Relaxed structures: Ca2Cu3O5

Films of Ca2Cu3O5 with (100) faces were cut to different thicknesses. Each has the bulk's composition, and bare surfaces. Indices refer to the conventional cell of the ordered crystal (Cmmm). The in-plane lattice was held at the bulk's, and all atoms relaxed.

Ca2Cu3O5 (Cmmm), relaxed in r2SCAN (our DFT code):
{"group": "Cmmm", "cell": {"a": 3.856, "b": 19.051, "c": 3.191}, "sites": [["Ca", "4i", 0, 0.1, 0], ["Cu", "2c", 0, 0.5, 0.5], ["Cu", "4j", 0, 0.3002, 0.5], ["O", "2d", 0, 0, 0.5], ["O", "4j", 0, 0.1999, 0.5], ["O", "4j", 0, 0.3988, 0.5]]}

Ca2Cu3O5 (Cmmm), relaxed in WC (SIESTA):
{"group": "Cmmm", "cell": {"a": 3.871, "b": 19.057, "c": 3.176}, "sites": [["Ca", "4i", 0, 0.1001, 0], ["Cu", "2c", 0, 0.5, 0.5], ["Cu", "4j", 0, 0.2998, 0.5], ["O", "2d", 0, 0, 0.5], ["O", "4j", 0, 0.199, 0.5], ["O", "4j", 0, 0.3989, 0.5]]}

The (100) surface of Ca2Cu3O5 (Cmmm), 3.8 Å film, relaxed in r2SCAN (our DFT code):
20
Lattice="19.0515 0 0 0 3.1912 0 0 0 14.921" pbc="T T F"
O 9.526 1.596 6.291
O 5.646 1.596 6.367
O 13.405 1.596 6.367
Ca 7.573 0 6.531
Ca 11.478 0 6.531
Cu 3.811 1.596 6.623
Cu 15.241 1.596 6.623
Cu 0 1.596 6.73
O 1.91 1.596 6.751
O 17.141 1.596 6.751
O 7.615 1.596 8.17
Cu 9.526 1.596 8.191
O 11.436 1.596 8.17
Cu 5.715 1.596 8.298
Cu 13.336 1.596 8.298
Ca 1.952 0 8.39
Ca 17.099 0 8.39
O 0 1.596 8.63
O 3.879 1.596 8.554
O 15.172 1.596 8.554

The (100) surface of Ca2Cu3O5 (Cmmm), 3.8 Å film, relaxed in PBEsol (our DFT code):
20
Lattice="18.9693 0 0 0 3.1777 0 0 0 14.921" pbc="T T F"
O 9.485 1.589 6.291
O 5.625 1.589 6.367
O 13.344 1.589 6.367
Ca 7.547 0 6.542
Ca 11.422 0 6.542
Cu 3.796 1.589 6.622
Cu 15.174 1.589 6.622
Cu 0 1.589 6.733
O 1.905 1.589 6.755
O 17.064 1.589 6.755
O 7.579 1.589 8.166
Cu 9.485 1.589 8.188
O 11.39 1.589 8.166
Cu 5.689 1.589 8.299
Cu 13.28 1.589 8.299
Ca 1.938 0 8.379
Ca 17.032 0 8.379
O 0 1.589 8.63
O 3.859 1.589 8.554
O 15.11 1.589 8.554

The (100) surface of Ca2Cu3O5 (Cmmm), 3.8 Å film, relaxed in WC (SIESTA):
20
Lattice="19.0577 0 0 0 3.1765 0 0 0 14.921" pbc="T T F"
O 9.529 1.588 6.319
O 5.677 1.588 6.365
O 13.381 1.588 6.365
Ca 7.592 0 6.557
Ca 11.466 0 6.557
Cu 3.824 1.588 6.585
Cu 15.233 1.588 6.585
Cu 0 1.588 6.671
O 1.92 1.588 6.715
O 17.138 1.588 6.715
O 7.609 1.588 8.206
Cu 9.529 1.588 8.25
O 11.449 1.588 8.206
Cu 5.704 1.588 8.336
Cu 13.353 1.588 8.336
Ca 1.937 0 8.364
Ca 17.121 0 8.364
O 0 1.588 8.602
O 3.852 1.588 8.556
O 15.206 1.588 8.556

The (100) surface of Ca2Cu3O5 (Cmmm), 5.8 Å film, relaxed in r2SCAN (our DFT code):
30
Lattice="19.0515 0 0 0 3.1912 0 0 0 16.842" pbc="T T F"
Cu 0 1.596 6.504
O 1.888 1.596 6.532
Cu 3.741 1.596 6.466
O 5.673 1.596 6.547
O 9.526 1.596 6.528
O 13.379 1.596 6.547
Cu 15.31 1.596 6.466
O 17.164 1.596 6.532
Ca 7.57 0 6.643
Ca 11.481 0 6.643
Ca 1.875 0 8.421
Ca 17.177 0 8.421
O 0 1.596 8.421
O 3.766 1.596 8.421
Cu 5.63 1.596 8.421
O 7.498 1.596 8.421
Cu 9.526 1.596 8.421
O 11.553 1.596 8.421
Cu 13.422 1.596 8.421
O 15.285 1.596 8.421
Ca 7.57 0 10.199
Ca 11.481 0 10.199
Cu 0 1.596 10.338
O 1.888 1.596 10.31
O 5.673 1.596 10.295
O 9.526 1.596 10.314
O 13.379 1.596 10.295
O 17.164 1.596 10.31
Cu 3.741 1.596 10.376
Cu 15.31 1.596 10.376

The (100) surface of Ca2Cu3O5 (Cmmm), 5.8 Å film, relaxed in PBEsol (our DFT code):
30
Lattice="18.9693 0 0 0 3.1777 0 0 0 16.842" pbc="T T F"
Cu 0 1.589 6.491
O 1.874 1.589 6.522
Cu 3.719 1.589 6.453
O 5.634 1.589 6.546
O 9.485 1.589 6.537
O 13.335 1.589 6.546
Cu 15.25 1.589 6.453
O 17.095 1.589 6.522
Ca 7.533 0 6.664
Ca 11.436 0 6.664
Ca 1.858 0 8.421
Ca 17.111 0 8.421
O 0 1.589 8.421
O 3.716 1.589 8.421
Cu 5.583 1.589 8.421
O 7.456 1.589 8.421
Cu 9.485 1.589 8.421
O 11.513 1.589 8.421
Cu 13.386 1.589 8.421
O 15.253 1.589 8.421
Ca 7.533 0 10.178
Ca 11.436 0 10.178
O 1.874 1.589 10.32
O 5.634 1.589 10.296
O 9.485 1.589 10.305
O 13.335 1.589 10.296
O 17.095 1.589 10.32
Cu 0 1.589 10.351
Cu 3.719 1.589 10.389
Cu 15.25 1.589 10.389

The (100) surface of Ca2Cu3O5 (Cmmm), 5.8 Å film, relaxed in WC (SIESTA):
30
Lattice="19.0577 0 0 0 3.1765 0 0 0 16.842" pbc="T T F"
Cu 3.757 1.588 6.431
Cu 15.301 1.588 6.431
Cu 0 1.588 6.47
O 1.893 1.588 6.519
O 5.689 1.588 6.523
O 9.529 1.588 6.516
O 13.369 1.588 6.523
O 17.165 1.588 6.519
Ca 7.573 0 6.646
Ca 11.485 0 6.646
Ca 1.877 0 8.421
Ca 17.18 0 8.421
O 0 1.588 8.421
O 3.73 1.588 8.421
Cu 5.618 1.588 8.421
O 7.515 1.588 8.421
Cu 9.529 1.588 8.421
O 11.543 1.588 8.421
Cu 13.44 1.588 8.421
O 15.328 1.588 8.421
Ca 7.573 0 10.196
Ca 11.485 0 10.196
O 1.893 1.588 10.323
O 5.689 1.588 10.319
O 9.529 1.588 10.326
O 13.369 1.588 10.319
O 17.165 1.588 10.323
Cu 0 1.588 10.372
Cu 3.757 1.588 10.411
Cu 15.301 1.588 10.411

The (100) surface of Ca2Cu3O5 (Cmmm), 7.7 Å film, relaxed in r2SCAN (our DFT code):
40
Lattice="19.0515 0 0 0 3.1912 0 0 0 18.763" pbc="T T F"
Cu 3.732 1.596 6.398
O 9.526 1.596 6.418
Cu 15.319 1.596 6.398
Cu 0 1.596 6.522
O 5.62 1.596 6.483
O 13.431 1.596 6.483
Ca 7.572 0 6.576
Ca 11.48 0 6.576
O 1.876 1.596 6.599
O 17.175 1.596 6.599
Cu 5.664 1.596 8.348
O 7.555 1.596 8.296
Cu 9.526 1.596 8.312
O 11.496 1.596 8.296
Cu 13.387 1.596 8.348
Ca 1.907 0 8.376
Ca 17.145 0 8.376
O 0 1.596 8.597
O 3.795 1.596 8.561
O 15.257 1.596 8.561
O 5.731 1.596 10.202
O 9.526 1.596 10.166
O 13.321 1.596 10.202
Ca 7.619 0 10.387
Ca 11.433 0 10.387
Cu 3.862 1.596 10.415
Cu 15.19 1.596 10.415
Cu 0 1.596 10.451
O 1.97 1.596 10.467
O 17.081 1.596 10.467
Ca 1.954 0 12.187
Ca 17.097 0 12.187
O 7.649 1.596 12.163
Cu 9.526 1.596 12.241
O 11.402 1.596 12.163
O 0 1.596 12.345
O 3.905 1.596 12.279
O 15.146 1.596 12.279
Cu 5.794 1.596 12.365
Cu 13.258 1.596 12.365

The (100) surface of Ca2Cu3O5 (Cmmm), 7.7 Å film, relaxed in PBEsol (our DFT code):
40
Lattice="18.9693 0 0 0 3.1777 0 0 0 18.763" pbc="T T F"
Cu 3.689 1.589 6.395
O 9.485 1.589 6.387
Cu 15.281 1.589 6.395
Cu 0 1.589 6.53
O 5.552 1.589 6.466
O 13.417 1.589 6.466
Ca 7.545 0 6.571
Ca 11.425 0 6.571
O 1.856 1.589 6.61
O 17.114 1.589 6.61
Cu 5.622 1.589 8.328
O 7.512 1.589 8.254
Cu 9.485 1.589 8.276
O 11.457 1.589 8.254
Cu 13.348 1.589 8.328
Ca 1.89 0 8.421
Ca 17.08 0 8.421
O 0 1.589 8.637
O 3.751 1.589 8.584
O 15.218 1.589 8.584
O 9.485 1.589 10.126
O 5.734 1.589 10.179
O 13.236 1.589 10.179
Ca 7.595 0 10.342
Ca 11.375 0 10.342
Cu 3.863 1.589 10.435
Cu 15.106 1.589 10.435
Cu 0 1.589 10.486
O 1.972 1.589 10.509
O 16.997 1.589 10.509
Ca 1.94 0 12.192
Ca 17.029 0 12.192
O 7.629 1.589 12.153
Cu 9.485 1.589 12.233
O 11.34 1.589 12.153
O 3.933 1.589 12.297
O 15.037 1.589 12.297
O 0 1.589 12.376
Cu 5.796 1.589 12.368
Cu 13.173 1.589 12.368

The (100) surface of Ca2Cu3O5 (Cmmm), 7.7 Å film, relaxed in WC (SIESTA):
40
Lattice="19.0577 0 0 0 3.1765 0 0 0 18.763" pbc="T T F"
Cu 3.732 1.588 6.379
O 5.619 1.588 6.444
O 9.529 1.588 6.384
O 13.438 1.588 6.444
Cu 15.325 1.588 6.379
Cu 0 1.588 6.501
Ca 7.59 0 6.56
Ca 11.467 0 6.56
O 1.88 1.588 6.591
O 17.177 1.588 6.591
Cu 5.654 1.588 8.331
O 7.558 1.588 8.271
Cu 9.529 1.588 8.296
O 11.5 1.588 8.271
Cu 13.404 1.588 8.331
Ca 1.905 0 8.415
Ca 17.153 0 8.415
O 0 1.588 8.596
O 3.762 1.588 8.558
O 15.296 1.588 8.558
O 5.767 1.588 10.205
O 9.529 1.588 10.167
O 13.29 1.588 10.205
Ca 7.624 0 10.348
Ca 11.434 0 10.348
Cu 3.875 1.588 10.432
Cu 15.183 1.588 10.432
Cu 0 1.588 10.467
O 1.971 1.588 10.492
O 17.086 1.588 10.492
Ca 1.938 0 12.202
Ca 17.119 0 12.202
O 7.648 1.588 12.172
O 11.409 1.588 12.172
O 3.91 1.588 12.319
Cu 9.529 1.588 12.262
O 15.148 1.588 12.319
O 0 1.588 12.379
Cu 5.796 1.588 12.384
Cu 13.261 1.588 12.384
